Relaxed crystal structures

Cs2Nb3O5Cl7 (C2/c), relaxed in r2SCAN+rVV10:
{"group": "C2/c", "cell": {"a": 17.174, "b": 8.874, "c": 11.095, "beta": 109.66}, "sites": [["Cs", "8f", 0.1996, 0.0467, 0.3546], ["Nb", "4e", 0, 0.4657, 0.25], ["Nb", "8f", 0.0028, 0.2128, 0.976], ["O", "4a", 0, 0, 0], ["O", "8f", 0.0007, 0.3981, 0.8764], ["O", "8f", 0.0005, 0.2868, 0.1247], ["Cl", "4e", 0, 0.9051, 0.25], ["Cl", "8f", 0.1468, 0.2102, 0.6159], ["Cl", "8f", 0.1481, 0.4414, 0.3255], ["Cl", "8f", 0.1514, 0.2179, 0.0419]]}

CsTiNbO5 (Pnma), relaxed in r2SCAN+rVV10:
{"group": "Pnma", "cell": {"a": 6.461, "b": 3.823, "c": 19.756}, "sites": [["Cs", "4c", 0.2789, 0.75, 0.1943], ["Ti", "4c", 0.1808, 0.25, 0.0311], ["Nb", "4c", 0.7266, 0.25, 0.1013], ["O", "4c", 0.6639, 0.25, 0.189], ["O", "4c", 0.8553, 0.25, 0.9903], ["O", "4c", 0.0306, 0.25, 0.111], ["O", "4c", 0.433, 0.25, 0.0675], ["O", "4c", 0.2639, 0.25, 0.9266]]}

CsUNbO6 (P21/c), relaxed in r2SCAN+rVV10:
{"group": "P2_1/c", "cell": {"a": 7.377, "b": 8.714, "c": 10.655, "beta": 105.3}, "sites": [["Cs", "4e", 0.4569, 0.7292, 0.1396], ["U", "4e", -0.015, 0.0182, 0.1782], ["Nb", "4e", 0.1161, 0.3493, 0.0562], ["O", "4e", 0.0328, 0.1473, 0.9943], ["O", "4e", 0.0766, 0.2873, 0.2217], ["O", "4e", 0.039, 0.5593, 0.1111], ["O", "4e", 0.3578, 0.3655, 0.0729], ["O", "4e", 0.233, -0.0202, 0.2357], ["O", "4e", 0.7368, 0.0592, 0.1232]]}

CsNb2O4F3 (Fmm2), relaxed in r2SCAN+rVV10:
{"group": "Fmm2", "cell": {"a": 18.035, "b": 5.546, "c": 5.557}, "sites": [["Cs", "4a", 0, 0, 0], ["Nb", "8d", 0.1395, 0, 0.5206], ["O", "16e", 0.1252, 0.2502, 0.2371], ["F", "4a", 0, 0, 0.4992], ["F", "8d", 0.2417, 0, 0.4969]]}

CsNb3S6 (P-62m), relaxed in r2SCAN+rVV10:
{"group": "P-62m", "cell": {"a": 5.814, "c": 8.831}, "sites": [["Cs", "1b", 0, 0, 0.5], ["Nb", "1a", 0, 0, 0], ["Nb", "2c", "1/3", "2/3", 0], ["S", "6i", 0.3348, 0, 0.1752]]}

CsNbMo2S6 (P-62m), relaxed in r2SCAN+rVV10:
{"group": "P-62m", "cell": {"a": 5.616, "c": 8.859}, "sites": [["Cs", "1b", 0, 0, 0.5], ["Nb", "1a", 0, 0, 0], ["Mo", "2c", "1/3", "2/3", 0], ["S", "6i", 0.3416, 0, 0.175]]}

Cs2Nb3O5F7 (C2/c), relaxed in r2SCAN+rVV10:
{"group": "C2/c", "cell": {"a": 13.738, "b": 9.03, "c": 10.279, "beta": 115.08}, "sites": [["Cs", "8f", 0.2204, 0.0419, 0.3654], ["Nb", "4e", 0, 0.4532, 0.25], ["Nb", "8f", 0.0034, 0.2073, 0.9582], ["O", "4a", 0, 0, 0], ["O", "8f", 0.021, 0.4095, 0.8931], ["O", "8f", -0.0141, 0.2765, 0.111], ["F", "4e", 0, 0.8593, 0.25], ["F", "8f", 0.1488, 0.2121, 0.667], ["F", "8f", 0.1526, 0.424, 0.3078], ["F", "8f", 0.1578, 0.1926, 0.036]]}

CsNbMo2S6 (P-6), relaxed in r2SCAN+rVV10:
{"group": "P-6", "cell": {"a": 11.279, "c": 17.501}, "sites": [["Cs", "1a", 0, 0, 0], ["Cs", "1b", 0, 0, 0.5], ["Cs", "3k", 0.3793, 0.1595, 0.5], ["Cs", "3k", 0.5307, 0.857, 0.5], ["Nb", "2g", 0, 0, 0.2525], ["Nb", "6l", 0.5008, -0.0004, 0.2487], ["Mo", "2h", "1/3", "2/3", 0.2527], ["Mo", "2i", "2/3", "1/3", 0.2458], ["Mo", "6l", 0.1677, 0.3338, 0.2518], ["Mo", "6l", 0.3345, 0.1657, 0.2503], ["S", "6l", 0.1693, -0.0016, 0.1639], ["S", "6l", 0.6716, 0.0001, 0.1616], ["S", "6l", 0.1723, 0.5008, 0.1629], ["S", "6l", 0.6688, 0.5017, 0.1592], ["S", "6l", 0.1716, -0.0006, 0.3403], ["S", "6l", 0.6723, 0.0042, 0.3384], ["S", "6l", 0.1668, 0.4992, 0.3403], ["S", "6l", 0.6651, 0.4937, 0.3353]]}

CsNbMo2S6 (Amm2), relaxed in r2SCAN+rVV10:
{"group": "Amm2", "cell": {"a": 17.577, "b": 29.237, "c": 5.645}, "sites": [["Cs", "2a", 0, 0, 0], ["Cs", "2b", 0.5, 0, 0.0325], ["Cs", "4e", 0.5, 0.1066, 0.6148], ["Cs", "4e", 0.5, 0.2073, 0.044], ["Nb", "4c", 0.251, 0, -0.0003], ["Nb", "8f", 0.2504, 0.1666, 0.4986], ["Mo", "8f", 0.2516, 0.0558, 0.4975], ["Mo", "8f", 0.2506, 0.1112, -0.002], ["Mo", "8f", 0.252, 0.2221, 0.0013], ["S", "4c", 0.1636, 0, 0.341], ["S", "8f", 0.1634, 0.0569, 0.8266], ["S", "8f", 0.1624, 0.1101, 0.3279], ["S", "8f", 0.1628, 0.1671, 0.839], ["S", "8f", 0.1635, 0.2236, 0.3305], ["S", "4c", 0.3395, 0, 0.3419], ["S", "8f", 0.3388, 0.0565, 0.8297], ["S", "8f", 0.3389, 0.1104, 0.3224], ["S", "8f", 0.3386, 0.1661, 0.8355], ["S", "8f", 0.3398, 0.2232, 0.3357]]}

CsNbMo2S6 (Pmm2), relaxed in r2SCAN+rVV10:
{"group": "Pmm2", "cell": {"a": 17.667, "b": 19.48, "c": 5.633}, "sites": [["Cs", "2g", 0, 0.2502, 0.5], ["Cs", "1c", 0.5, 0, 0.0322], ["Cs", "2h", 0.5, 0.1688, 0.626], ["Cs", "2h", 0.5, 0.3334, 0.0349], ["Cs", "1d", 0.5, 0.5, 0.6379], ["Nb", "2e", 0.2517, 0, 0.0026], ["Nb", "4i", 0.2517, 0.2497, 0.5003], ["Nb", "2f", 0.2507, 0.5, 0.0005], ["Mo", "4i", 0.2521, 0.0831, 0.5014], ["Mo", "4i", 0.2519, 0.1663, -0.0008], ["Mo", "4i", 0.2527, 0.3335, 0.0014], ["Mo", "4i", 0.252, 0.4171, 0.5014], ["S", "2e", 0.1641, 0, 0.3417], ["S", "4i", 0.1639, 0.0845, 0.8307], ["S", "4i", 0.1645, 0.1643, 0.3293], ["S", "4i", 0.1646, 0.2502, 0.8423], ["S", "4i", 0.1648, 0.3355, 0.3302], ["S", "4i", 0.1638, 0.4147, 0.831], ["S", "2f", 0.1637, 0.5, 0.341], ["S", "2e", 0.3398, 0, 0.3446], ["S", "4i", 0.3396, 0.0846, 0.8314], ["S", "4i", 0.3393, 0.1649, 0.3259], ["S", "4i", 0.3395, 0.2498, 0.8397], ["S", "4i", 0.3395, 0.3349, 0.3366], ["S", "4i", 0.3395, 0.4156, 0.8315], ["S", "2f", 0.3392, 0.5, 0.3348]]}

CsCo2NbO6 (C2/m), relaxed in r2SCAN+rVV10:
{"group": "C2/m", "cell": {"a": 4.992, "b": 8.554, "c": 7.256, "beta": 100.82}, "sites": [["Cs", "2c", 0, 0, 0.5], ["Nb", "2b", 0, 0.5, 0], ["Co", "4g", 0, 0.1674, 0], ["O", "4i", 0.195, 0, 0.1417], ["O", "8j", 0.2131, 0.3273, 0.1442]]}
